Relaxed structures from a DFT study of the reaction HF* → F* + H* on Al-terminated θ-CuAl2(001) precovered with 10.9 F per nm²

They can include metastable forms and reference structures, such as a clean host or a free molecule. Learned potentials proposed many of the starting structures, and made any amorphous part.

A slab (Al64Cu24F16), relaxed in rev-vdW-DF2 with the first 48 atoms held:
104
Lattice="12.0884 0 0 0 12.0884 0 0 0 22.5" pbc="T T F"
Al 3.979 0.957 6
Al 10.023 0.957 6
Al 0.957 2.065 6
Al 7.001 2.065 6
Al 5.088 3.979 6
Al 11.132 3.979 6
Al 2.065 5.088 6
Al 8.11 5.088 6
Al 3.979 7.001 6
Al 10.023 7.001 6
Al 0.957 8.11 6
Al 7.001 8.11 6
Al 5.088 10.023 6
Al 11.132 10.023 6
Al 2.065 11.132 6
Al 8.11 11.132 6
Cu 0 0 7.218
Cu 6.044 0 7.218
Cu 3.022 3.022 7.218
Cu 9.066 3.022 7.218
Cu 0 6.044 7.218
Cu 6.044 6.044 7.218
Cu 3.022 9.066 7.218
Cu 9.066 9.066 7.218
Al 2.065 0.957 8.435
Al 8.11 0.957 8.435
Al 5.088 2.065 8.435
Al 11.132 2.065 8.435
Al 0.957 3.979 8.435
Al 7.001 3.979 8.435
Al 3.979 5.088 8.435
Al 10.023 5.088 8.435
Al 2.065 7.001 8.435
Al 8.11 7.001 8.435
Al 5.088 8.11 8.435
Al 11.132 8.11 8.435
Al 0.957 10.023 8.435
Al 7.001 10.023 8.435
Al 3.979 11.132 8.435
Al 10.023 11.132 8.435
Cu 0 0 9.653
Cu 6.044 0 9.653
Cu 3.022 3.022 9.653
Cu 9.066 3.022 9.653
Cu 0 6.044 9.653
Cu 6.044 6.044 9.653
Cu 3.022 9.066 9.653
Cu 9.066 9.066 9.653
Al 5.181 3.86 10.705
Al 2.046 5.127 10.745
Al 5.235 9.861 10.696
Al 11.256 9.908 10.745
Al 8.172 11.196 10.745
Al 3.962 0.919 10.778
Al 0.932 2.063 10.815
Al 11.096 3.984 10.827
Al 8.14 5.132 10.83
Al 3.972 7.014 10.813
Al 2.09 11.116 10.799
Al 10.104 1.079 10.891
Al 7.134 1.948 10.941
Al 10.026 7.059 10.876
Al 1.039 7.999 10.991
Al 7.134 7.964 11.024
Cu 3.047 2.945 12.112
Cu 5.937 6.003 12.097
Cu 11.958 6.031 12.104
Cu 3.072 8.991 12.089
Cu 9.097 9.118 12.07
Cu 6.112 12.009 12.082
Cu 9.094 3.069 12.177
Cu 0.099 12.049 12.155
Al 3.812 5.105 12.823
Al 4.058 11.11 12.806
Al 9.983 11.303 12.768
Al 0.882 3.927 12.903
Al 5.178 2.042 13.04
Al 6.892 3.921 13.009
Al 1.204 10.127 13.243
Al 2.061 1.069 13.288
Al 7.255 10.256 13.307
Al 10.178 4.883 13.417
Al 11.614 1.906 13.663
Al 5.597 7.572 13.843
F 8.848 6.086 13.864
Al 11.664 7.492 13.927
F 11.871 9.289 14.038
F 2.924 5.964 14.145
Al 8.652 7.899 14.128
F 5.819 9.364 14.061
F 8.956 12.085 14.116
Al 8.758 1.837 14.221
Al 2.64 7.853 14.207
F 3.219 12.028 14.196
F 1.025 1.359 14.77
F 2.115 9.548 14.846
F 8.163 9.593 14.849
F 7.063 7.36 14.933
F 10.423 1.806 15.014
F 10.622 4.661 15.047
F 1.043 7.301 15.001
F 10.228 7.736 15.06
F 4.24 7.759 15.102
F 7.698 2 15.5
